Relaxed crystal structures

V2Tc8Mn6Ru8AlSi7 (Fm-3m), relaxed in r2SCAN:
{"group": "Fm-3m", "cell": {"a": 11.813}, "sites": [["Al", "4a", 0, 0, 0], ["Si", "4b", 0.5, 0.5, 0.5], ["Si", "24d", 0, 0.25, 0.25], ["V", "8c", 0.25, 0.25, 0.25], ["Mn", "24e", 0.2502, 0, 0], ["Ru", "32f", 0.1262, 0.1262, 0.1262], ["Tc", "32f", 0.3754, 0.3754, 0.3754]]}

LiV2Mn6Ru16Al6Si (Fm-3m), relaxed in r2SCAN:
{"group": "Fm-3m", "cell": {"a": 11.853}, "sites": [["Li", "4a", 0, 0, 0], ["Si", "4b", 0.5, 0.5, 0.5], ["Al", "24d", 0, 0.25, 0.25], ["V", "8c", 0.25, 0.25, 0.25], ["Mn", "24e", 0.2471, 0, 0], ["Ru", "32f", 0.1252, 0.1252, 0.1252], ["Ru", "32f", 0.3773, 0.3773, 0.3773]]}

V2Mn6Ru16CuAl6Si (Fm-3m), relaxed in r2SCAN:
{"group": "Fm-3m", "cell": {"a": 11.869}, "sites": [["Cu", "4a", 0, 0, 0], ["Si", "4b", 0.5, 0.5, 0.5], ["Al", "24d", 0, 0.25, 0.25], ["V", "8c", 0.25, 0.25, 0.25], ["Mn", "24e", 0.2474, 0, 0], ["Ru", "32f", 0.1258, 0.1258, 0.1258], ["Ru", "32f", 0.3771, 0.3771, 0.3771]]}
